Relaxed point defects in BiSc6Te5 (C2/m)

Each is one defect in a periodic cell, named by the atoms that it adds and removes. Nearby atoms may have rearranged, and its site needn't be the most stable one. Unless it was free, the lattice is the bulk crystal's, which may come from another functional.

One Te vacancy (Bi4Sc24Te19), relaxed in r2SCAN+rVV10:
47
Lattice="6.0026 -6.236 -6.7923 6.0026 6.236 -6.7923 2.3931 24.944 13.588" pbc="T T T"
Te 10.785 2.138 -10.267
Sc 8.336 -2.052 -8.462
Sc 8.416 2.085 -8.504
Te 9.687 8.326 -6.869
Te 9.583 4.148 -6.769
Bi 6.036 6.231 -6.811
Sc 7.189 4.152 -5.083
Sc 7.269 8.288 -5.124
Sc 10.817 10.405 -5.096
Sc 7.138 -0.018 -5.022
Sc 4.159 -1.114 -4.315
Te 8.402 6.229 -3.377
Te 8.45 10.333 -3.388
Te 11.985 16.63 -3.399
Te 4.82 4.098 -3.319
Sc 5.443 1.114 -2.48
Sc 2.465 0.018 -1.773
Sc 5.97 10.463 -1.76
Sc 5.993 6.283 -1.7
Sc 9.588 12.445 -1.688
Sc 9.592 16.618 -1.673
Bi 7.131 12.575 -0.078
Bi 3.567 6.241 0.016
Te 7.167 8.351 -0.006
Te 7.185 16.653 -0.005
Bi 10.867 18.605 0.079
Sc 4.729 8.31 1.731
Sc 4.78 12.472 1.706
Sc 8.406 14.562 1.674
Sc 8.41 18.735 1.689
Sc 12.004 24.897 1.701
Te 6.013 14.551 3.4
Te 5.998 18.708 3.397
Te 9.548 20.847 3.389
Te 9.595 24.951 3.378
Te 2.302 8.302 3.473
Sc 3.639 14.495 5.147
Sc 7.267 16.635 5.063
Sc 7.181 20.775 5.098
Sc 7.215 24.944 5.087
Te 4.829 16.593 6.8
Te 4.81 20.763 6.799
Te 8.414 27.032 6.771
Te 8.311 22.854 6.871
Sc 2.354 16.686 8.438
Sc 6.026 26.953 8.554
Te 3.691 22.878 10.113
